Relaxed structures: Fd-3m LiGa(111) on Pcca BiGaO3(001)

5 cells of LiGa(111) on 3 of BiGaO3(001), with [1-21] along [1-10]; the film is strained by +4.5% and −2.0% in the plane and −0.2% along its normal. The learned potential PET-MAD placed the film on the substrate, for up to three pairs of terminations. DFT then relaxed up to 6 Å on each side of the interface, with the rest of the substrate held and the rest of the film rigid, and the same atoms of each slab alone.

The interface (24 Bi, 64 Ga, 40 Li and 72 O atoms), relaxed in r2SCAN+rVV10:
200
Lattice="5.1431 5.4134 0 -10.2863 5.4134 0 0 0 48" pbc="T T F"
O -1.746 3.028 6.986
O -6.889 8.441 6.986
O -1.746 8.442 6.986
Bi -5.417 4.145 7.997
Bi -0.274 4.145 7.997
Bi -5.417 9.559 7.997
Ga -2.434 2.04 8.328
Ga -7.577 7.453 8.328
Ga -2.434 7.453 8.328
O 0.916 2.176 8.644
O -4.228 7.589 8.644
O 0.916 7.589 8.644
O -6.655 5.956 8.916
O -1.512 5.956 8.916
O 3.631 5.956 8.916
O -1.524 3.261 9.612
O -6.667 8.675 9.612
O -1.524 8.675 9.612
O -4.262 4.848 10.107
O 0.881 4.848 10.107
O -4.262 10.261 10.107
Bi -0.081 1.34 10.415
Bi -5.224 6.753 10.415
Bi -0.081 6.754 10.415
Ga -7.834 4.161 10.757
Ga -2.691 4.161 10.757
Ga 2.452 4.161 10.757
O -3.263 2.678 11.771
O 1.88 2.678 11.771
O -6.973 5.403 11.83
O -1.83 5.403 11.83
O 3.313 5.403 11.83
O -3.263 8.092 11.771
Ga -2.572 1.353 12.883
Ga -7.715 6.767 12.883
Ga -2.572 6.767 12.883
Bi -5.143 4.06 13.148
Bi 0 4.06 13.148
Bi -5.143 9.473 13.148
O -1.187 2.194 13.77
O -9.099 5.926 13.77
O -3.956 5.926 13.77
O 1.187 5.926 13.77
O -6.33 7.608 13.77
O -1.187 7.608 13.77
O -3.956 3.219 14.777
O 1.187 3.219 14.777
O -6.33 4.901 14.777
O -1.187 4.901 14.777
O 3.956 4.901 14.777
O -3.956 8.632 14.777
Bi 0 1.353 15.398
Bi -5.143 6.767 15.398
Bi 0 6.767 15.398
Ga -7.715 4.06 15.664
Ga -2.572 4.06 15.664
Ga 2.572 4.06 15.664
O -1.854 2.707 16.743
O -8.432 5.413 16.743
O -3.289 5.413 16.743
O 1.854 5.413 16.743
O -6.997 8.12 16.743
O -1.854 8.12 16.743
Ga -2.572 1.353 17.822
Ga -7.715 6.767 17.822
Ga -2.572 6.767 17.822
Bi -5.143 4.06 18.087
Bi 0 4.06 18.087
Bi -5.143 9.473 18.087
O -3.956 2.194 18.709
O 1.187 2.194 18.709
O -6.33 5.926 18.709
O -1.187 5.926 18.709
O 3.956 5.926 18.709
O -3.956 7.608 18.709
O -1.187 3.219 19.716
O -9.099 4.901 19.716
O -3.956 4.901 19.716
O 1.187 4.901 19.716
O -6.33 8.632 19.716
O -1.187 8.632 19.716
Bi 0 1.353 20.337
Bi -5.143 6.767 20.337
Bi 0 6.767 20.337
Ga -7.715 4.06 20.603
Ga -2.572 4.06 20.603
Ga 2.572 4.06 20.603
O -3.4 2.748 21.628
O 3.318 5.409 21.628
O -7.012 5.396 21.672
O -3.376 8.157 21.674
O -1.942 5.403 21.758
O 1.928 2.804 21.873
Ga -2.466 1.459 22.641
Ga -7.515 6.814 22.734
Ga -2.47 6.922 22.729
Bi -4.921 4.173 22.921
O -0.827 2.061 23.123
O -0.899 7.769 23.229
Bi -5.104 9.639 23.187
Bi 0.246 3.936 23.303
O -5.883 7.5 23.332
O 1.398 6.028 23.625
O -8.515 5.992 24.039
O -3.439 6.008 24.081
O -3.576 3.35 24.348
O -3.544 8.631 24.48
O -5.918 4.794 24.983
Ga -7.73 4.654 25.094
O -0.88 5.072 25.061
Bi 0.297 7.027 25.145
O -6.007 9.715 25.101
O 1.25 3.352 25.202
Bi -4.896 7.017 25.303
Ga -2.648 4.617 25.369
Li 1.427 1.534 25.652
Bi -1.327 2.073 26.043
Ga 2.698 4.193 26.056
O 2.052 6.001 26.249
Li 0.144 4.479 26.612
O -8.409 5.243 26.697
O -3.735 5.428 26.687
Li -5.088 10.302 26.655
Li -5.24 4.249 26.755
Li 2.241 6.206 28.021
Ga 3.113 3.635 28.495
Ga -8.179 4.907 28.564
Ga -3.869 5.785 28.594
Ga -0.079 7.042 28.554
Ga -0.986 2.643 28.704
Ga -6.414 6.6 29.278
Ga -2.356 7.729 29.3
Ga -3.408 3.282 29.4
Ga 0.728 4.462 29.418
Ga 4.752 5.542 29.437
Li -4.755 8.461 29.816
Li 1.423 1.914 29.93
Li -5.792 4.124 30.032
Li -1.672 5.165 30.046
Li 2.402 6.316 30.432
Li 3.12 3.726 31.097
Li -8.256 4.875 31.135
Li -4.088 5.97 31.147
Li -0.955 2.706 31.23
Li -0.067 7.064 31.187
Ga -6.49 6.689 31.997
Ga -2.427 7.829 32.022
Ga -3.431 3.455 32.052
Ga 0.698 4.565 32.052
Ga 4.795 5.594 32.062
Ga 1.361 2.006 32.946
Ga -5.84 4.171 32.946
Ga -1.725 5.254 32.946
Ga 2.389 6.337 32.946
Ga -4.811 8.502 32.946
Li -1.042 2.737 33.829
Li 3.073 3.82 33.829
Li -8.242 4.902 33.829
Li -4.127 5.985 33.829
Li -0.013 7.068 33.829
Li -0.356 0.216 34.713
Li -3.442 3.464 34.713
Li 0.672 4.547 34.713
Li -6.528 6.712 34.713
Li -2.413 7.795 34.713
Ga 1.355 2.03 35.597
Ga -5.846 4.195 35.597
Ga -1.731 5.278 35.597
Ga 2.383 6.361 35.597
Ga -4.817 8.526 35.597
Ga -1.047 2.768 36.488
Ga 3.067 3.85 36.488
Ga -8.248 4.933 36.488
Ga -4.133 6.016 36.488
Ga -0.018 7.098 36.488
Li -0.372 0.301 37.349
Li -3.458 3.549 37.349
Li 0.657 4.632 37.349
Li -6.544 6.797 37.349
Li -2.429 7.88 37.349
Li 1.334 2.182 38.301
Li -5.866 4.348 38.301
Li -1.752 5.43 38.301
Li 2.363 6.513 38.301
Li -4.837 8.678 38.301
Ga -1.074 2.947 39.291
Ga 3.041 4.03 39.291
Ga -8.274 5.113 39.291
Ga -4.16 6.195 39.291
Ga -0.045 7.278 39.291
Ga -0.39 0.437 40.001
Ga -3.475 3.685 40.001
Ga 0.639 4.768 40.001
Ga -6.561 6.933 40.001
Ga -2.447 8.015 40.001
Li 1.316 2.3 41.029
Li -5.884 4.465 41.029
Li -1.77 5.548 41.029
Li 2.345 6.631 41.029
Li -4.856 8.796 41.029

The strained slab of Fd-3m LiGa(111) alone (40 Ga and 40 Li atoms), relaxed in r2SCAN+rVV10:
80
Lattice="5.1431 5.4134 0 -10.2863 5.4134 0 0 0 26.88" pbc="T T F"
Li 1.439 1.811 6.561
Li -5.757 3.973 6.56
Li -1.644 5.055 6.558
Li 2.473 6.138 6.559
Li -4.729 8.303 6.558
Ga 3.146 3.678 7.649
Ga -8.17 4.761 7.649
Ga -4.055 5.844 7.649
Ga 0.06 6.926 7.649
Ga -0.97 2.596 7.651
Ga -3.384 3.322 8.374
Ga 0.732 4.403 8.369
Ga 4.846 5.487 8.374
Ga -6.47 6.57 8.369
Ga -2.354 7.652 8.371
Li 1.413 1.921 9.344
Li -5.79 4.088 9.344
Li -1.67 5.166 9.341
Li 2.439 6.251 9.341
Li -4.758 8.412 9.342
Li -1.002 2.718 10.331
Li 3.115 3.801 10.33
Li -8.205 4.885 10.331
Li -4.084 5.963 10.33
Li 0.025 7.05 10.331
Ga -0.319 0.259 11.187
Ga -3.404 3.506 11.187
Ga 0.711 4.589 11.185
Ga -6.489 6.754 11.185
Ga -2.376 7.838 11.186
Ga 1.381 2.069 12.115
Ga -5.819 4.234 12.115
Ga -1.705 5.317 12.115
Ga 2.41 6.4 12.115
Ga -4.79 8.565 12.115
Li -1.021 2.8 12.998
Li 3.094 3.883 12.998
Li -8.221 4.966 12.998
Li -4.107 6.048 12.998
Li 0.008 7.131 12.998
Li -0.336 0.28 13.882
Li -3.422 3.528 13.882
Li 0.693 4.61 13.882
Li -6.507 6.776 13.882
Li -2.393 7.858 13.882
Ga 1.375 2.093 14.766
Ga -5.825 4.259 14.766
Ga -1.711 5.341 14.766
Ga 2.404 6.424 14.766
Ga -4.797 8.589 14.766
Ga -1.027 2.831 15.657
Ga 3.088 3.914 15.657
Ga -8.227 4.996 15.657
Ga -4.112 6.079 15.657
Ga 0.002 7.162 15.657
Li -0.351 0.364 16.518
Li -3.437 3.613 16.518
Li 0.677 4.695 16.518
Li -6.523 6.861 16.518
Li -2.409 7.943 16.518
Li 1.355 2.246 17.47
Li -5.846 4.411 17.47
Li -1.731 5.494 17.47
Li 2.384 6.576 17.47
Li -4.817 8.742 17.47
Ga -1.053 3.011 18.46
Ga 3.061 4.093 18.46
Ga -8.254 5.176 18.46
Ga -4.139 6.259 18.46
Ga -0.025 7.342 18.46
Ga -0.369 0.5 19.17
Ga -3.455 3.748 19.17
Ga 0.66 4.831 19.17
Ga -6.541 6.996 19.17
Ga -2.426 8.079 19.17
Li 1.337 2.364 20.198
Li -5.864 4.529 20.198
Li -1.749 5.612 20.198
Li 2.365 6.694 20.198
Li -4.835 8.86 20.198
